Relaxed structures: amorphous Ge28Sb20Te52

A learned potential made each cell by melting and quenching, and DFT then relaxed it at 0 K.

A cell of the glass, with its volume free (Ge28Sb20Te52), relaxed in r2SCAN+rVV10:
100
Lattice="14.7372 0 0 0 14.7372 0 0 0 14.7372" pbc="T T T"
Sb 13.329 1.488 0.136
Ge 6.016 0.81 0.182
Sb 2.417 4.521 0.283
Ge 11.956 5.447 0.59
Te 5.165 13.045 0.64
Te 9.326 0.674 0.733
Sb 10.327 9.091 0.938
Ge 13.96 6.938 1.21
Te 3.204 8.216 1.308
Sb 8.166 5.114 1.448
Te 13.569 9.578 1.437
Te 13.283 13.471 1.764
Ge 10.536 12.941 2.145
Sb 7.374 12.073 2.233
Te 1.548 1.319 2.349
Te 12.172 3.092 2.273
Te 5.473 2.152 2.427
Ge 9.421 2.789 2.5
Te 10.378 6.43 2.675
Te 6.115 9.544 2.747
Sb 2.98 5.849 2.942
Te 2.65 11.819 3.193
Ge 4.161 14.518 3.223
Te 0.16 6.233 3.585
Sb 1.204 9.32 3.633
Te 10.041 10.474 3.622
Ge 14.536 14.682 3.729
Ge 7.906 0.937 3.789
Te 6.431 5.713 3.789
Ge 2.653 2.72 4.451
Sb 8.078 8.277 4.467
Te 6.356 13.258 4.625
Ge 8.578 4.346 4.998
Te 10.27 14.383 5.047
Sb 4.615 10.693 5.243
Te 13.912 10.746 5.195
Ge 13.134 1.383 5.371
Te 3.086 8.138 5.476
Sb 1.106 12.937 5.477
Te 3.345 0.501 5.866
Te 0.314 3.246 5.873
Te 7.098 2.28 6.041
Ge 8.78 12.031 6.038
Te 11.238 3.182 6.072
Te 12.193 7.402 6.338
Te 7.119 9.703 6.815
Te 4.079 4.656 6.956
Te 8.614 5.924 7.211
Te 13.561 14.169 7.198
Sb 9.377 1.042 7.334
Sb 14.658 8.541 7.299
Te 11.061 11.303 7.535
Ge 13.012 4.854 7.619
Sb 5.928 6.816 7.741
Ge 0.862 1.342 7.863
Sb 4.034 11.693 8.183
Te 7.649 13.438 8.16
Ge 10.662 8.709 8.357
Te 0.768 6.066 8.625
Sb 3.23 2.82 8.851
Te 3.387 9.033 8.986
Ge 5.489 1.303 9.256
Ge 11.98 0.224 9.533
Sb 1.5 11.71 9.484
Te 13.806 2.488 9.625
Ge 9.873 12.737 9.577
Te 11.185 5.557 9.716
Te 13.063 9.296 9.702
Sb 5.966 9.747 10.193
Te 1.813 14.435 10.213
Te 6.443 6.924 10.579
Te 6.673 3.133 10.763
Sb 13.678 6.71 10.761
Te 2.743 4.654 11.026
Te 9.019 10.538 11.013
Sb 4.809 14.227 11.244
Te 12.94 13.122 11.257
Te 10.399 1.68 11.546
Ge 0.818 2.493 11.733
Ge 11.375 4.064 11.921
Ge 2.444 10.99 12.016
Te 7.669 14.13 12
Ge 9.124 7.594 12.068
Ge 4.692 3.55 12.399
Te 1.105 8.519 12.427
Ge 0.186 14.471 12.41
Te 4.909 10.364 12.769
Te 11.833 7.805 13.214
Te 3.751 1.193 13.315
Ge 7.862 1.756 13.308
Te 13.764 3.997 13.26
Te 9.38 5.056 13.324
Sb 13.521 10.155 13.376
Ge 8.013 11.55 13.354
Ge 11.291 0.074 13.563
Te 1.354 12.485 13.896
Te 5.045 5.288 14.302
Te 7.803 8.537 14.276
Te 10.706 11.8 14.34
Ge 1.362 6.978 14.675

A cell of the glass, with its volume free (Ge28Sb20Te52), relaxed in r2SCAN+rVV10:
100
Lattice="14.8032 0 0 0 14.8032 0 0 0 14.8032" pbc="T T T"
Te 0.627 3.713 0.207
Ge 3.232 4.014 0.164
Ge 11.219 13.765 0.197
Te 12.413 8.323 0.436
Sb 4.092 14.788 0.397
Ge 10.281 10.03 0.574
Sb 7.143 11.253 0.59
Te 12.609 1.194 0.917
Ge 14.034 10.554 1.098
Te 9.471 6.359 1.239
Sb 4.376 12.021 1.202
Sb 3.071 8.341 1.473
Te 6.812 2.795 1.566
Te 8.962 14.471 1.832
Te 0.643 7.202 2.134
Te 11.851 11.698 2.156
Ge 4.366 3.262 2.279
Te 6.681 9.121 2.458
Ge 10.692 1.447 2.636
Ge 9.329 8.636 2.682
Ge 3.446 0.978 2.86
Te 1.214 11.133 3.036
Te 12.665 4.585 3.118
Sb 7.921 4.898 3.109
Te 0.824 1.241 3.536
Ge 10.302 3.659 3.686
Sb 1.459 4.861 3.691
Te 4.271 5.345 3.841
Sb 14.485 13.2 4.21
Ge 9.98 12.998 4.297
Te 12.768 8.368 4.438
Sb 7.286 11.444 4.503
Sb 4.388 11.976 4.544
Te 5.037 14.774 4.635
Te 11.864 0.269 4.715
Ge 0.774 8.602 4.845
Te 3.898 8.595 4.959
Te 8.943 7.801 5.353
Ge 12.775 5.849 5.587
Te 7.39 2.693 6.074
Ge 9.952 3.394 6.095
Te 11.971 11.78 6.119
Ge 1.02 1.389 6.232
Te 0.695 6.05 6.153
Te 8.139 13.858 6.215
Te 3.173 2.83 6.653
Sb 11.239 9.118 6.719
Sb 6.846 9.715 6.8
Te 0.875 13.643 6.816
Te 13.826 2.931 7.232
Sb 6.779 5.237 7.181
Ge 3.213 9.496 7.284
Sb 11.339 1.476 7.393
Te 0.598 9.974 7.368
Te 4.589 11.73 7.503
Sb 9.653 5.572 7.727
Ge 10.122 13.013 7.899
Te 8.88 10.71 8.583
Te 12.566 7.09 9.125
Te 3.863 7.908 9.22
Te 5.569 0.112 9.365
Sb 3.906 2.392 9.413
Sb 0.934 7.552 9.361
Ge 13.755 0.365 9.506
Te 10.233 3.429 9.584
Te 6.533 3.821 9.642
Ge 13.225 10.413 9.737
Te 1.625 0.465 10.181
Te 7.855 7.534 10.293
Sb 1.471 12.217 10.397
Te 9.324 14.672 10.446
Sb 12.964 4.503 10.465
Te 12.904 12.891 10.799
Te 1.185 4.987 11.083
Te 4.204 11.574 11.109
Te 11.187 9.17 11.177
Sb 5.7 6.018 11.26
Te 0.473 9.496 11.444
Ge 7.967 12.164 11.411
Ge 7.417 1.347 11.723
Te 13.102 1.709 11.815
Ge 4.499 14.193 11.788
Ge 9.318 4.656 12.03
Ge 1.384 2.158 12.536
Ge 10.873 0.409 12.628
Ge 13.079 7.716 12.658
Te 4.123 2.764 12.835
Te 10.228 11.445 12.843
Ge 8.591 7.947 12.939
Te 11.925 5.214 13.055
Te 6.564 9.781 13.059
Ge 1.323 12.415 13.11
Te 6.854 13.944 13.256
Ge 0.627 6.065 13.536
Te 9.341 2.41 13.577
Te 13.612 12.069 13.695
Te 7.15 5.76 13.763
Sb 3.158 10.531 13.845
Te 3.369 6.549 14.076
Te 1.36 14.695 14.444

A cell of the glass, with its volume free (Ge28Sb20Te52), relaxed in r2SCAN+rVV10:
100
Lattice="14.7866 0 0 0 14.7866 0 0 0 14.7866" pbc="T T T"
Sb 13.384 0.618 0.236
Sb 10.309 1.721 0.281
Te 8.578 3.927 0.314
Te 1.324 1.055 0.699
Te 4.106 12.804 0.656
Te 11.772 11.3 0.81
Sb 6.666 7.185 0.916
Ge 2.635 8.595 1.08
Te 7.158 9.983 1.101
Te 12.568 3.225 1.4
Te 6.303 1.502 1.501
Te 3.412 4.314 1.556
Ge 0.761 4.787 1.87
Sb 13.726 9.436 2.072
Ge 9.243 12.515 2.187
Te 11.459 6.705 2.274
Sb 3.407 10.765 2.544
Te 0.701 11.742 2.58
Sb 12.734 13.722 2.589
Te 10.184 0.33 2.827
Te 1.157 7.283 2.844
Ge 4.835 14.482 2.937
Te 5.147 7.599 3.397
Ge 6.401 3.117 3.579
Ge 4.662 4.989 3.751
Te 6.784 12.8 3.774
Sb 9.119 6.609 3.944
Ge 12.444 2.978 4.144
Te 9.166 9.601 4.119
Te 8.861 3.527 4.409
Te 13.875 0.696 4.467
Ge 12.917 6.942 4.635
Te 0.029 4.299 4.655
Te 13.045 9.674 4.822
Ge 1.97 2.399 4.982
Ge 6.624 9.37 5.307
Te 2.552 9.239 5.43
Te 5.535 1.639 5.609
Te 3.045 13.486 5.676
Te 10.719 12.795 5.756
Sb 7.953 14.721 5.75
Te 3.44 4.572 6.047
Sb 1.004 11.619 6.18
Te 10.683 6.544 6.35
Ge 5.14 11.749 6.285
Ge 10.66 9.384 6.359
Te 6.501 6.911 6.484
Ge 12.137 0.192 6.623
Ge 7.451 3.676 6.85
Ge 0.931 1.345 7.232
Te 0.62 8.047 7.43
Te 8.212 9.931 7.73
Sb 3.447 7.771 7.827
Te 14.337 13.858 7.841
Te 6.554 13.537 7.925
Te 8.944 1.84 8.143
Te 13.661 2.737 8.425
Sb 9.618 12.291 8.59
Sb 8.072 5.943 8.731
Ge 2.083 11.649 8.694
Te 4.423 10.396 8.797
Te 2.895 1.446 8.997
Ge 6.492 1.467 9.309
Sb 12.072 10.856 9.323
Te 13.971 6.38 9.518
Te 5.807 4.409 9.584
Sb 1.256 4.408 9.708
Sb 10.848 8.313 9.944
Ge 2.424 13.842 9.968
Sb 7.952 8.587 10.345
Ge 13.449 1.082 10.47
Te 11.135 14.616 10.474
Te 0.781 10.585 10.727
Te 3.135 6.463 10.798
Te 9.795 4.287 10.859
Te 7.976 11.671 11.163
Te 4.561 13.266 11.318
Ge 0.636 14.655 11.489
Ge 11.881 12.343 11.612
Sb 0.689 7.671 11.735
Te 7.579 1.078 11.79
Ge 7.31 3.885 11.955
Ge 0.461 3.679 12.247
Te 12.791 2.859 12.312
Te 12.045 8.241 12.478
Te 4.045 2.549 12.633
Te 4.629 9.417 12.648
Ge 2.549 11.227 12.83
Te 7.991 7.052 12.944
Ge 1.672 1.655 12.969
Ge 9.821 11.723 12.98
Te 14.095 12.967 13.066
Ge 5.395 0.337 13.246
Sb 10.382 5.533 13.371
Ge 6.114 11.522 13.847
Te 0.295 5.675 13.864
Te 0.817 9.499 14.186
Sb 4.128 7.045 14.282
Sb 9.986 9.408 14.358
Te 8.577 13.5 14.506

A cell of the glass, with its volume free (Ge28Sb20Te52), relaxed in r2SCAN+rVV10:
100
Lattice="14.7634 0 0 0 14.7634 0 0 0 14.7634" pbc="T T T"
Sb 0.625 12.159 0.533
Te 7.579 12.41 0.462
Te 9.004 8.536 0.556
Ge 5.69 0.809 0.668
Te 2.968 0.937 0.894
Ge 9.397 14.218 0.882
Te 1.377 8.753 1.235
Te 1.297 4.576 1.545
Ge 2.929 6.617 1.739
Ge 10.475 5.597 2.03
Te 5.141 10.335 2.08
Te 8.419 1.485 2.304
Te 11.859 3.168 2.306
Sb 6.487 7.663 2.329
Te 11.403 13.635 2.508
Te 11.904 9.469 2.916
Te 8.048 4.983 3.159
Te 1.331 12.701 3.242
Sb 2.502 10.065 3.528
Te 5.089 3.102 3.58
Te 5.05 13.811 3.626
Sb 2.991 1.107 3.811
Sb 9.581 11.05 3.759
Sb 10.784 1.182 4.116
Te 4.035 6.922 4.093
Te 14.107 0.97 4.203
Ge 13.798 3.669 4.229
Te 14.075 6.801 4.156
Ge 14.374 9.482 4.168
Ge 6.484 11.175 4.33
Ge 11.34 7.172 4.364
Te 8.029 8.725 4.638
Sb 6.776 1 4.703
Te 1.879 3.959 5.511
Ge 8.561 5.718 5.672
Te 12.641 12.313 6.046
Ge 4.517 4.06 6.113
Te 4.529 10.634 6.155
Te 12.148 4.376 6.426
Ge 13.495 9.865 6.424
Te 8.596 13.72 6.427
Ge 6.189 6.029 6.604
Ge 14.745 0.795 6.731
Sb 10.034 11.255 6.7
Te 8.702 3.079 6.858
Ge 13.81 6.441 6.932
Te 1.661 13.575 6.93
Te 11.533 8.2 7.055
Te 4.959 1.6 7.337
Ge 5.541 8.449 7.344
Te 12.333 0.521 7.79
Sb 1.157 2.813 8.049
Ge 6.175 12.056 8.159
Ge 9.828 5.003 8.473
Te 2.652 5.984 8.503
Te 0.371 9.873 8.457
Te 7.512 9.679 8.565
Ge 2.846 0.526 8.819
Sb 9.011 0.152 8.999
Ge 7.111 2.236 9.014
Sb 13.932 12.484 8.96
Te 6.876 5.392 9.107
Sb 12.974 2.962 9.228
Sb 3.771 8.468 9.339
Te 3.861 12.201 9.763
Te 11.412 11.602 10.028
Sb 12.641 8.873 10.427
Te 10.341 3.279 10.538
Te 13.937 6.051 10.462
Te 8.01 12.683 10.511
Te 14.446 0.948 10.754
Sb 3.313 4.791 10.988
Sb 5.408 6.886 11.134
Te 10.043 7.778 11.314
Te 0.294 12.193 11.707
Ge 5.597 12.388 11.66
Te 3.42 0.679 11.912
Sb 7.471 1.264 12.138
Ge 1.244 6.131 12.092
Te 1.79 8.708 12.066
Ge 11.582 5.612 12.388
Sb 12.554 13.44 12.464
Te 5.991 9.954 12.551
Sb 13.924 9.686 12.972
Ge 0.624 1.823 13.102
Ge 5.537 14.407 13.145
Ge 8.316 6.847 13.334
Te 9.984 0.724 13.43
Sb 8.959 10.692 13.392
Ge 3.143 2.797 13.556
Te 13.318 3.427 13.626
Te 6.165 3.073 13.902
Ge 0.032 5.468 14.189
Ge 3.589 9.374 14.234
Te 3.151 12.098 14.196
Te 9.576 4.728 14.351
Te 11.66 11.51 14.411
Te 12.861 7.177 14.511
Te 4.75 6.457 14.688
Te 14.15 14.754 14.737

A cell of the glass, with its volume free (Ge28Sb20Te52), relaxed in r2SCAN+rVV10:
100
Lattice="14.8492 0 0 0 14.8492 0 0 0 14.8492" pbc="T T T"
Te 1.47 7.923 0.159
Te 7.096 11.421 0.188
Ge 12.794 1.825 0.263
Te 7.359 3.601 0.392
Te 4.605 0.163 0.46
Sb 0.172 10.404 0.71
Ge 2.079 0.891 1.233
Te 10.361 1.417 1.368
Te 2.93 3.503 1.494
Ge 5.338 2.391 1.606
Sb 12.063 11.258 1.693
Sb 7.991 13.752 1.686
Te 3.918 9.608 1.913
Te 13.967 13.448 1.895
Te 5.087 6.336 2.047
Ge 12.676 7.341 2.063
Sb 2.174 11.86 2.211
Te 0.166 6.151 2.468
Sb 7.823 6.581 2.476
Te 14.139 2.015 2.658
Te 11.068 5.367 2.77
Te 8.014 9.371 3.095
Ge 12.004 0.129 3.394
Te 10.091 12.594 3.37
Ge 13.392 4.369 3.52
Te 6.637 2.144 3.846
Te 12.255 9.278 3.796
Te 2.839 0.036 3.885
Te 6.641 12.97 4.114
Ge 5.636 10.327 4.15
Te 1.874 10.579 4.741
Ge 5.205 0.254 4.983
Te 10.619 2.278 5.09
Te 3.528 7.303 5.298
Te 7.668 5.738 5.49
Ge 8.68 8.319 5.728
Te 14.065 14.255 5.853
Ge 1.466 0.981 6.055
Te 14.054 4.438 6.072
Sb 14.471 11.458 6.194
Te 3.69 3.302 6.38
Sb 8.862 0.541 6.494
Ge 5.162 5.59 6.474
Sb 11.543 6.454 6.64
Te 10.755 11.463 6.738
Ge 4.479 12.154 6.664
Te 6.507 9.473 6.862
Sb 13.76 8.254 7.017
Sb 12.482 2.411 7.293
Ge 5.133 1.088 7.479
Ge 3.079 8.023 7.801
Te 2.937 14.272 7.758
Sb 11.179 14.091 7.916
Te 8.14 2.784 8.073
Ge 3.354 10.481 8.231
Ge 11.779 9.584 8.41
Te 6.358 13.083 8.51
Sb 10.886 4.428 8.742
Te 9.811 7.839 8.66
Sb 8.148 10.749 8.772
Te 0.853 7.07 8.877
Te 0.904 11.288 8.86
Te 4.957 6.545 8.967
Te 0.539 2.202 9.216
Sb 2.718 4.132 9.178
Te 9.451 13.747 10.117
Te 4.432 2.111 10.442
Te 12.959 5.66 10.414
Ge 4.41 10.554 10.468
Ge 2.225 0.375 10.571
Te 13.523 14.319 10.653
Ge 8.055 2.221 10.84
Te 6.747 9.507 10.995
Te 11.948 10.17 10.994
Te 10.831 2.514 11.238
Ge 0.534 9.371 11.286
Ge 11.571 12.748 11.281
Te 7.516 4.951 11.435
Sb 4.635 13.098 11.351
Ge 14.586 3.294 11.859
Te 3.151 8.774 11.89
Te 1.906 5.035 12.114
Ge 11.37 4.856 12.4
Sb 7.347 12.597 12.476
Sb 0.537 11.677 12.993
Sb 14.398 7.259 13.057
Te 1.161 1.238 13.269
Sb 3.683 3.123 13.269
Te 7.497 0.428 13.468
Ge 5.781 4.877 13.507
Ge 10.205 0.562 13.592
Ge 9.175 5.168 13.588
Sb 13.777 14.259 13.703
Te 3.168 12.388 13.798
Te 10.897 12.734 13.833
Ge 4.727 9.906 14.169
Te 13.194 4.368 14.288
Ge 5.654 7.273 14.39
Te 8.365 7.624 14.408
Te 12.088 8.236 14.49

A cell of the glass, with its volume free (Ge28Sb20Te52), relaxed in r2SCAN+rVV10:
100
Lattice="14.8437 0 0 0 14.8437 0 0 0 14.8437" pbc="T T T"
Te 12.421 12.96 0.004
Te 3.597 14.278 0.421
Sb 14.102 6.757 0.698
Ge 4.58 9.247 0.876
Te 1.165 10.988 1.145
Te 5.966 3.804 1.24
Te 11.31 6.459 1.201
Ge 8.768 4.589 1.413
Te 14.45 0.952 1.541
Sb 12.954 3.402 1.469
Te 6.535 11.727 1.735
Sb 2.452 1.632 1.79
Sb 13.371 10.83 2.059
Ge 8.342 0.795 2.35
Ge 4.393 13.132 2.844
Sb 9.263 13.094 2.891
Te 0.328 4.057 3.235
Te 7.186 6.528 3.305
Te 9.587 2.931 3.425
Sb 1.294 6.711 3.455
Sb 4.172 8.612 3.546
Te 6.058 0.738 3.613
Sb 2.6 11.012 3.573
Ge 11.466 7.087 3.818
Te 10.136 9.503 3.752
Ge 6.239 10.199 3.92
Te 13.809 8.467 4.095
Te 3.566 4.535 4.254
Ge 13.833 12.583 4.253
Te 11.678 14.26 4.368
Te 0.99 14.309 4.517
Ge 7.905 8.574 4.825
Ge 7.546 13.75 4.899
Ge 6.138 4.844 5.092
Ge 10.037 5.365 5.438
Te 12.276 3.843 5.612
Ge 7.312 2.598 5.771
Te 5.747 11.988 5.776
Te 1.921 7.598 6.206
Ge 11.324 9.884 6.258
Sb 1.994 12.432 6.441
Te 14.13 11.458 6.682
Te 8.63 0.067 7.027
Sb 3.181 5 7.05
Te 4.833 2.188 7.079
Sb 11.221 13.411 7.082
Te 10.871 7.344 7.173
Te 5.704 6.303 7.272
Ge 8.219 8.09 7.359
Te 8.554 4.235 7.649
Ge 13.722 4.772 7.558
Te 0.727 2.92 7.738
Te 9.061 10.713 7.707
Te 13.174 0.479 7.818
Sb 14.469 7.343 7.859
Ge 5.122 14.416 8.133
Sb 10.844 2.473 8.195
Sb 4.735 9.453 8.581
Te 2.329 14.388 8.585
Te 2.173 10.332 9.386
Ge 6.038 2.757 9.514
Te 5.928 11.746 9.663
Te 12.337 4.397 9.755
Te 1.379 6.532 9.948
Te 12.326 9.458 10.096
Ge 13.933 13.819 10.144
Ge 9.657 9.734 10.17
Sb 0.906 3.706 10.479
Te 8.663 7.317 10.482
Te 5.948 0.252 10.599
Te 9.576 1.536 10.704
Te 11.296 12.956 10.684
Sb 3.262 12.596 10.801
Te 3.761 3.731 10.945
Te 4.911 7.748 11.069
Sb 12.8 7.18 11.758
Ge 8.393 11.101 11.921
Te 0.463 11.829 11.939
Te 13.922 1.005 11.989
Ge 9.874 3.868 12.064
Te 7.21 4.258 12.233
Ge 2.654 8.969 12.259
Ge 6.369 9.486 12.494
Ge 10.938 0.012 12.619
Ge 12.34 11.12 12.564
Ge 3.872 1.58 12.798
Sb 10.125 7.062 12.902
Te 4.239 10.977 13.301
Te 14.021 8.902 13.742
Te 8.559 13.652 13.657
Ge 6.171 2.363 13.787
Te 13.832 4.561 13.798
Te 10.019 9.896 13.755
Sb 0.121 13.934 13.871
Sb 4.912 5.703 14.051
Te 2.517 3.347 14.391
Te 10.194 2.683 14.467
Ge 8.096 1.095 14.721
Te 6.802 7.886 14.706
Te 2.744 7.397 14.775
